Relaxed surfaces of ScS (P63/mmc)

Miller indices refer to the conventional cell with roughly a = 3.5 Å, c = 6.4 Å. A slab's termination, or an adsorbate's site, needn't be the most stable one. Unless it was free, the lattice is the bulk crystal's, which may come from another functional.

A (10-11) slab (24 S and 24 Sc atoms), relaxed in r2SCAN+rVV10:
48
Lattice="3.6068 0 0 0 14.1399 0 0 0 31.7131" pbc="T T F"
Sc 0 14.051 7.592
S 1.803 4.677 8.608
S 0 11.755 8.583
Sc 0 2.9 8.906
Sc 1.803 9.878 8.994
S 1.803 0.985 9.1
S 0 8.127 9.07
Sc 0 5.73 10.115
Sc 1.803 12.773 10.219
S 0 3.374 11.425
S 1.803 10.429 11.448
Sc 1.803 1.478 11.641
Sc 0 8.527 11.645
S 1.803 6.635 11.85
S 0 13.723 11.897
Sc 1.803 4.308 13.071
Sc 0 11.386 13.062
S 1.803 1.965 14.227
S 0 9.035 14.223
Sc 1.803 7.154 14.434
Sc 0 0.08 14.459
S 0 5.277 14.694
S 1.803 12.34 14.69
Sc 0 2.936 15.853
Sc 1.803 9.994 15.86
S 0 0.59 17.023
S 1.803 7.653 17.019
Sc 0 5.776 17.279
Sc 1.803 12.85 17.254
S 1.803 3.895 17.49
S 0 10.965 17.486
Sc 0 8.622 18.642
Sc 1.803 1.544 18.651
S 1.803 13.347 19.816
S 0 6.295 19.864
Sc 1.803 4.403 20.068
Sc 0 11.452 20.072
S 0 2.501 20.265
S 1.803 9.556 20.288
Sc 0 0.157 21.494
Sc 1.803 7.2 21.598
S 1.803 4.803 22.643
S 0 11.945 22.613
Sc 0 3.052 22.719
Sc 1.803 10.03 22.807
S 1.803 1.175 23.13
S 0 8.253 23.105
Sc 1.803 13.019 24.121

A (20-21) slab (28 S and 28 Sc atoms), relaxed in r2SCAN+rVV10:
56
Lattice="3.6068 0 0 0 26.128 0 0 0 25.5154" pbc="T T F"
S 1.803 4.864 7.608
Sc 0 26.086 7.588
S 0 17.896 7.651
Sc 0 3.14 8.247
Sc 1.803 16.159 8.371
S 1.803 1.327 8.838
S 0 14.457 8.829
Sc 0 6.066 8.979
Sc 1.803 19.118 8.998
S 1.803 10.965 9.092
S 0 24.06 9.056
Sc 0 9.299 9.778
Sc 1.803 22.338 9.82
S 1.803 7.448 10.313
Sc 0 12.331 10.326
S 0 20.526 10.324
Sc 1.803 25.404 10.434
S 0 4.123 10.632
S 1.803 17.194 10.683
Sc 1.803 2.333 11.224
Sc 0 15.388 11.278
S 1.803 13.576 11.83
S 0 0.541 11.873
Sc 1.803 5.423 11.997
Sc 0 18.506 12.004
S 0 10.286 12.109
S 1.803 23.349 12.13
Sc 1.803 8.489 12.749
Sc 0 21.557 12.766
S 0 6.698 13.385
S 1.803 19.76 13.406
Sc 1.803 11.54 13.511
Sc 0 24.623 13.518
S 1.803 3.377 13.643
S 0 16.47 13.686
Sc 1.803 14.658 14.237
Sc 0 1.586 14.291
S 0 12.853 14.833
S 1.803 25.923 14.883
Sc 0 4.642 15.081
S 1.803 9.52 15.191
Sc 1.803 17.715 15.19
S 0 22.598 15.203
Sc 0 7.708 15.695
Sc 1.803 20.747 15.737
S 0 19.081 16.423
S 1.803 5.986 16.459
Sc 0 10.928 16.517
Sc 1.803 23.98 16.537
S 0 2.591 16.677
S 1.803 15.589 16.686
Sc 0 13.887 17.144
Sc 1.803 0.778 17.268
Sc 1.803 3.96 17.927
S 1.803 12.15 17.865
S 0 25.182 17.907

A (10-12) slab (14 S and 14 Sc atoms), relaxed in r2SCAN+rVV10:
28
Lattice="3.6068 0 0 0 8.9025 0 0 0 28.994" pbc="T T F"
S 1.803 0.42 7.454
Sc 0 2.159 7.93
Sc 1.803 6.738 7.906
S 1.803 4.124 8.081
S 0 7.121 9.68
Sc 1.803 0.078 10.048
Sc 0 4.525 9.988
S 0 1.94 10.431
S 1.803 4.902 11.884
Sc 1.803 2.327 12.279
Sc 0 6.771 12.265
S 1.803 8.631 12.653
S 0 2.729 14.128
Sc 0 0.135 14.497
Sc 1.803 4.586 14.497
S 0 6.443 14.866
S 1.803 0.541 16.341
Sc 0 2.401 16.729
Sc 1.803 6.845 16.715
S 1.803 4.27 17.11
S 0 7.232 18.563
Sc 1.803 0.192 18.946
Sc 0 4.648 19.006
S 0 2.052 19.314
S 1.803 5.048 20.913
Sc 1.803 2.435 21.088
Sc 0 7.013 21.064
S 1.803 8.753 21.54
